Relaxed structures: Ag(001) on WC-ended W2C(110) (ζ-Fe2N structure)

The metal film is strained to fit the substrate, and the learned potential PET-MAD placed it. DFT then relaxed the substrate's upper half and the film's two nearest planes, with the rest of the film rigid.

The substrate's slab alone (36 C and 72 W atoms), relaxed in r2SCAN+rVV10:
108
Lattice="-7.6788 5.1952 0 -7.6788 -10.3903 0 0 0 29.4481" pbc="T T F"
C -14.22 -3.981 5.5
C -6.541 -3.981 5.5
C -10.38 -3.813 5.501
C -6.541 1.214 5.5
C -10.38 1.382 5.501
C -2.702 1.382 5.501
W -8.481 -9.811 5.801
W -8.481 -4.616 5.801
W -12.321 -3.177 5.8
W -4.642 -3.177 5.8
W -8.481 0.579 5.801
W -4.642 2.018 5.8
C -11.707 -6.5 6.342
C -7.867 -6.488 6.342
C -11.707 -1.305 6.342
C -7.867 -1.293 6.342
C -4.028 -1.305 6.342
C -7.867 3.902 6.342
W -9.785 -7.328 6.637
W -13.625 -5.66 6.638
W -5.946 -5.66 6.638
W -9.785 -2.133 6.637
W -2.106 -2.133 6.637
W -5.946 -0.465 6.638
W -7.132 -8.162 7.411
W -10.972 -4.827 7.41
W -7.132 -2.967 7.411
W -10.972 0.368 7.41
W -3.293 0.368 7.41
W -7.132 2.228 7.411
W -12.086 -7.373 8.35
W -8.247 -5.615 8.35
W -12.086 -2.178 8.35
W -4.407 -2.178 8.35
W -8.247 -0.42 8.35
W -0.568 -0.42 8.35
W -9.476 -8.198 9.237
W -13.316 -4.79 9.237
W -5.637 -4.79 9.237
W -9.476 -3.002 9.237
W -5.637 0.405 9.237
W -9.476 2.193 9.237
C -7.544 -9.065 9.292
C -11.383 -3.923 9.292
C -7.544 -3.87 9.292
C -3.704 -3.923 9.292
C -7.544 1.325 9.292
C -3.705 1.272 9.292
W -6.804 -7.371 10.249
C -12.554 -6.494 10.202
C -8.715 -6.494 10.202
C -4.875 -6.494 10.202
W -10.644 -5.617 10.249
W -6.804 -2.176 10.249
C -8.715 -1.299 10.202
C -4.875 -1.299 10.202
C -1.036 -1.299 10.202
W -10.644 -0.421 10.249
W -2.965 -0.421 10.249
W -6.804 3.019 10.249
W -7.962 -9.984 11.168
W -7.962 -4.789 11.168
W -11.801 -3.004 11.168
W -4.122 -3.004 11.168
W -7.962 0.406 11.168
W -4.122 2.191 11.168
W -9.272 -7.364 12.063
W -13.111 -5.625 12.063
W -5.433 -5.625 12.063
W -9.272 -2.169 12.063
W -5.433 -0.43 12.063
W -9.272 3.026 12.063
C -8.489 -9.106 12.962
W -6.566 -8.114 13.004
W -10.406 -4.874 13.006
C -12.329 -3.883 12.962
C -8.489 -3.911 12.962
C -4.65 -3.883 12.962
W -6.566 -2.918 13.004
W -10.406 0.321 13.006
W -2.727 0.321 13.006
C -8.489 1.284 12.962
C -4.65 1.313 12.962
W -6.566 2.277 13.004
W -11.501 -7.367 13.973
W -7.659 -5.619 13.975
W -11.501 -2.172 13.973
W -3.822 -2.172 13.973
W -7.659 -0.424 13.975
W -7.659 4.771 13.975
W -9.084 -8.265 14.719
W -12.923 -4.722 14.721
W -5.245 -4.722 14.721
W -9.084 -3.07 14.719
W -5.245 0.473 14.721
W -9.084 2.125 14.719
W -6.266 -7.325 15.489
W -10.107 -5.668 15.486
W -6.266 -2.13 15.489
W -10.107 -0.473 15.486
W -2.429 -0.473 15.486
W -6.266 3.065 15.489
C -8.322 -6.655 15.747
C -12.165 -6.334 15.748
C -8.322 -1.46 15.747
C -12.165 -1.139 15.748
C -4.486 -1.139 15.748
C -8.322 3.735 15.747

The strained film alone (56 Ag atoms), relaxed in r2SCAN+rVV10:
56
Lattice="-7.6788 5.1952 0 -7.6788 -10.3903 0 0 0 29.4481" pbc="T T F"
Ag -9.22 -8.496 17.969
Ag -5.929 -6.269 17.969
Ag -8.671 -5.527 17.969
Ag -11.414 -4.785 17.969
Ag -14.156 -4.043 17.969
Ag -5.38 -3.3 17.969
Ag -8.123 -2.558 17.969
Ag -10.865 -1.816 17.969
Ag -2.089 -1.074 17.969
Ag -4.832 -0.332 17.969
Ag -7.574 0.41 17.969
Ag -10.317 1.152 17.969
Ag -4.283 2.637 17.969
Ag -7.026 3.379 17.969
Ag -7.574 -7.382 19.937
Ag -10.316 -6.64 19.937
Ag -13.059 -5.898 19.937
Ag -4.283 -5.155 19.937
Ag -7.025 -4.413 19.937
Ag -9.768 -3.671 19.937
Ag -12.51 -2.929 19.937
Ag -3.734 -2.187 19.937
Ag -6.477 -1.445 19.937
Ag -9.219 -0.702 19.937
Ag -0.443 0.04 19.937
Ag -3.186 0.782 19.937
Ag -5.928 1.524 19.937
Ag -8.671 2.266 19.937
Ag -9.217 -8.494 21.946
Ag -5.926 -6.267 21.946
Ag -8.669 -5.525 21.946
Ag -11.411 -4.783 21.946
Ag -14.154 -4.041 21.946
Ag -5.378 -3.299 21.946
Ag -8.12 -2.557 21.946
Ag -10.863 -1.814 21.946
Ag -2.087 -1.072 21.946
Ag -4.829 -0.33 21.946
Ag -7.572 0.412 21.946
Ag -10.314 1.154 21.946
Ag -4.281 2.639 21.946
Ag -7.023 3.381 21.946
Ag -7.572 -7.38 23.984
Ag -10.314 -6.638 23.984
Ag -13.057 -5.896 23.984
Ag -4.281 -5.154 23.984
Ag -7.023 -4.412 23.984
Ag -9.766 -3.67 23.984
Ag -12.508 -2.927 23.984
Ag -3.732 -2.185 23.984
Ag -6.475 -1.443 23.984
Ag -9.217 -0.701 23.984
Ag -0.442 0.041 23.984
Ag -3.184 0.783 23.984
Ag -5.926 1.526 23.984
Ag -8.669 2.268 23.984
